Relaxed structures from a DFT study of a vacancy of Zr in ZrN (Fm-3m)

They can include metastable forms and reference structures, such as a clean host or a free molecule. Learned potentials proposed many of the starting structures, and made any amorphous part.

A periodic cell (N64Zr63), relaxed in PBEsol:
127
Lattice="0 9.1045 9.1045 9.1045 0 9.1045 9.1045 9.1045 0" pbc="T T T"
Zr 9.107 6.891 2.231
Zr 9.107 11.321 2.23
N 2.277 2.277 2.274
N 4.554 4.554 2.267
N 6.83 6.83 2.275
N 9.106 9.106 2.357
N 9.106 6.834 4.528
N 6.834 9.106 4.533
N 11.378 9.106 4.533
N 9.106 11.378 4.529
Zr 4.555 0 4.553
Zr 2.265 2.284 4.551
N 4.554 2.269 4.551
N 2.269 4.554 4.552
Zr 4.554 4.555 4.553
N 6.838 4.554 4.551
Zr 9.105 4.557 4.554
N 4.554 6.838 4.551
Zr 6.843 6.823 4.551
Zr 11.369 6.823 4.551
Zr 4.555 9.104 4.554
Zr 9.105 9.103 4.611
Zr 6.842 11.389 4.551
N 6.831 2.277 6.829
N 9.106 4.534 6.832
N 4.553 4.553 6.836
Zr 6.822 4.553 6.838
Zr 11.39 4.552 6.837
N 2.277 6.83 6.828
Zr 4.555 6.841 6.822
N 6.827 6.826 6.824
Zr 9.107 6.839 6.82
N 11.385 6.826 6.824
Zr 13.655 6.841 6.822
N 4.53 9.106 6.832
Zr 6.82 9.108 6.836
Zr 11.392 9.109 6.837
N 13.682 9.106 6.832
Zr 4.554 11.371 6.822
N 6.826 11.385 6.824
Zr 9.107 11.373 6.821
N 11.386 11.385 6.824
Zr 13.656 11.371 6.822
Zr 6.822 13.654 6.838
N 9.106 13.678 6.831
Zr 11.39 13.654 6.838
Zr 2.235 9.108 6.887
N 9.106 9.106 6.854
Zr 15.977 9.108 6.887
Zr 6.892 2.233 9.106
Zr 11.32 2.233 9.106
N 9.106 2.358 9.104
N 6.834 4.53 9.104
N 11.378 4.53 9.104
Zr 4.555 4.557 9.102
Zr 9.105 4.614 9.102
Zr 13.659 4.556 9.102
N 4.534 6.834 9.104
Zr 6.841 6.821 9.106
Zr 11.372 6.822 9.106
N 13.678 6.834 9.104
N 9.106 6.857 9.104
N 2.359 9.106 9.103
Zr 4.613 9.103 9.102
N 6.857 9.107 9.104
Zr 9.105 9.104 9.102
N 11.355 9.107 9.104
Zr 13.6 9.103 9.102
N 15.853 9.106 9.104
N 4.535 11.378 9.104
Zr 6.842 11.391 9.106
N 9.106 11.354 9.104
Zr 11.37 11.391 9.106
N 13.677 11.378 9.104
Zr 9.105 13.601 9.102
N 6.833 13.683 9.104
N 11.379 13.682 9.104
N 9.106 15.855 9.104
Zr 6.892 15.979 9.106
Zr 11.32 15.979 9.106
Zr 2.235 9.108 11.32
Zr 15.977 9.108 11.32
N 9.106 4.535 11.376
Zr 6.822 4.553 11.37
Zr 11.39 4.553 11.37
Zr 4.555 6.841 11.385
N 6.826 6.826 11.383
Zr 9.107 6.839 11.388
N 11.385 6.826 11.383
Zr 13.655 6.841 11.385
N 4.531 9.106 11.376
Zr 6.82 9.109 11.371
N 9.106 9.107 11.353
Zr 11.392 9.108 11.371
N 13.682 9.106 11.376
Zr 4.554 11.371 11.386
N 6.826 11.385 11.383
Zr 9.107 11.373 11.387
N 11.386 11.385 11.383
Zr 13.656 11.371 11.386
N 15.935 11.381 11.379
Zr 6.822 13.654 11.369
N 9.106 13.678 11.376
Zr 11.389 13.654 11.369
N 13.658 13.658 11.371
N 11.381 15.935 11.379
Zr 9.105 9.103 13.599
Zr 9.105 4.556 13.657
Zr 6.843 6.823 13.652
N 9.106 6.834 13.681
Zr 11.369 6.823 13.652
N 6.834 9.106 13.676
N 11.378 9.106 13.675
Zr 6.842 11.388 13.652
N 9.106 11.378 13.679
Zr 11.37 11.389 13.652
N 13.658 11.373 13.656
N 11.374 13.658 13.656
Zr 13.659 13.66 13.658
N 15.943 13.658 13.656
N 13.658 15.943 13.656
N 9.106 9.106 15.851
N 11.381 11.381 15.933
N 13.659 13.658 15.94
N 15.935 15.935 15.933
Zr 9.107 6.89 15.977
Zr 9.107 11.321 15.977
